Relaxed structures: Hf3Ti7Ga3Sb3

One point defect at a time was put into Hf3Ti7Ga3Sb3: Sb vacancy; Sb-on-Hf antisite; Sb interstitial. The perfect cell has 32 atoms. Its lattice was held, and the atoms relaxed.

A neutral Sb vacancy in Hf3Ti7Ga3Sb3 (P-62m), 32-atom cell, relaxed in r2SCAN:
{"group": "Amm2", "cell": {"a": 10.694, "b": 13.793, "c": 7.964}, "sites": [["Ga", "4c", 0.2497, 0, 0.6131], ["Ga", "8f", 0.2476, 0.1929, 0.191], ["Hf", "2a", 0, 0, 0.7544], ["Hf", "2b", 0.5, 0, 0.7642], ["Hf", "4d", 0, 0.1098, 0.1335], ["Hf", "4e", 0.5, 0.1177, 0.1164], ["Sb", "2b", 0.5, 0, 0.4046], ["Sb", "4d", 0, 0.202, 0.8051], ["Sb", "4e", 0.5, 0.2026, 0.7964], ["Ti", "4c", 0.2499, 0, 0.2507], ["Ti", "8f", 0.1278, 0.1573, 0.4979], ["Ti", "8f", 0.2511, 0.1268, 0.872], ["Ti", "8f", 0.3679, 0.1672, 0.4991]]}

A neutral Sb vacancy in Hf3Ti7Ga3Sb3 (P-62m), 32-atom cell, relaxed in PBEsol:
{"group": "Amm2", "cell": {"a": 10.595, "b": 13.697, "c": 7.908}, "sites": [["Ga", "4c", 0.25, 0, 0.6135], ["Ga", "8f", 0.2472, 0.1934, 0.1908], ["Hf", "2a", 0, 0, 0.7595], ["Hf", "2b", 0.5, 0, 0.766], ["Hf", "4d", 0, 0.1094, 0.1322], ["Hf", "4e", 0.5, 0.117, 0.1158], ["Sb", "2b", 0.5, 0, 0.406], ["Sb", "4d", 0, 0.2027, 0.8045], ["Sb", "4e", 0.5, 0.2032, 0.7959], ["Ti", "4c", 0.2501, 0, 0.2508], ["Ti", "8f", 0.1269, 0.1561, 0.4974], ["Ti", "8f", 0.2512, 0.1266, 0.872], ["Ti", "8f", 0.367, 0.1672, 0.499]]}

A neutral Sb-on-Hf antisite in Hf3Ti7Ga3Sb3 (P-62m), 32-atom cell, relaxed in r2SCAN:
{"group": "Amm2", "cell": {"a": 10.694, "b": 13.793, "c": 7.964}, "sites": [["Ga", "4c", 0.2562, 0, 0.6109], ["Ga", "8f", 0.2503, 0.1897, 0.1907], ["Hf", "2b", 0.5, 0, 0.768], ["Hf", "4d", 0, 0.1151, 0.1142], ["Hf", "4e", 0.5, 0.1159, 0.1155], ["Sb", "2a", 0, 0, 0.4039], ["Sb", "2a", 0, 0, 0.8092], ["Sb", "2b", 0.5, 0, 0.4071], ["Sb", "4d", 0, 0.2085, 0.7925], ["Sb", "4e", 0.5, 0.2033, 0.7965], ["Ti", "4c", 0.2483, 0, 0.2658], ["Ti", "8f", 0.1309, 0.1674, 0.496], ["Ti", "8f", 0.2525, 0.1308, 0.8682], ["Ti", "8f", 0.3685, 0.1675, 0.5004]]}

A neutral Sb-on-Hf antisite in Hf3Ti7Ga3Sb3 (P-62m), 32-atom cell, relaxed in PBEsol:
{"group": "Amm2", "cell": {"a": 10.595, "b": 13.697, "c": 7.908}, "sites": [["Ga", "4c", 0.2568, 0, 0.6114], ["Ga", "8f", 0.2496, 0.1905, 0.1922], ["Hf", "2b", 0.5, 0, 0.7703], ["Hf", "4d", 0, 0.1136, 0.1088], ["Hf", "4e", 0.5, 0.1155, 0.1158], ["Sb", "2a", 0, 0, 0.3989], ["Sb", "2a", 0, 0, 0.7927], ["Sb", "2b", 0.5, 0, 0.4086], ["Sb", "4d", 0, 0.2114, 0.7936], ["Sb", "4e", 0.5, 0.2037, 0.7969], ["Ti", "4c", 0.2487, 0, 0.2644], ["Ti", "8f", 0.1311, 0.1655, 0.4988], ["Ti", "8f", 0.2529, 0.1303, 0.87], ["Ti", "8f", 0.3681, 0.1676, 0.501]]}

A neutral Sb interstitial in Hf3Ti7Ga3Sb3 (P-62m), 32-atom cell, relaxed in r2SCAN:
{"group": "P31m", "cell": {"a": 7.964, "c": 10.694}, "sites": [["Ga", "3c", 0, 0.3751, 0.7505], ["Ga", "3c", 0, 0.388, 0.2452], ["Hf", "3c", 0, 0.232, 0.0017], ["Hf", "3c", 0, 0.2445, 0.4823], ["Sb", "1a", 0, 0, 0.664], ["Sb", "3c", 0, 0.5927, 0.0053], ["Sb", "3c", 0, 0.5964, 0.4995], ["Ti", "2b", "1/3", "2/3", 0.1308], ["Ti", "2b", "1/3", "2/3", 0.3676], ["Ti", "2b", "1/3", "2/3", 0.6301], ["Ti", "2b", "1/3", "2/3", 0.8699], ["Ti", "3c", 0, 0.7038, 0.7592], ["Ti", "3c", 0, 0.7466, 0.2489]]}

A neutral Sb interstitial in Hf3Ti7Ga3Sb3 (P-62m), 32-atom cell, relaxed in PBEsol:
{"group": "P31m", "cell": {"a": 7.908, "c": 10.595}, "sites": [["Ga", "3c", 0, 0.3734, 0.7498], ["Ga", "3c", 0, 0.3882, 0.2452], ["Hf", "3c", 0, 0.2305, 0.0015], ["Hf", "3c", 0, 0.243, 0.4824], ["Sb", "1a", 0, 0, 0.6667], ["Sb", "3c", 0, 0.5917, 0.0056], ["Sb", "3c", 0, 0.5958, 0.4993], ["Ti", "2b", "1/3", "2/3", 0.1311], ["Ti", "2b", "1/3", "2/3", 0.3675], ["Ti", "2b", "1/3", "2/3", 0.6303], ["Ti", "2b", "1/3", "2/3", 0.8696], ["Ti", "3c", 0, 0.7015, 0.7591], ["Ti", "3c", 0, 0.7467, 0.2487]]}
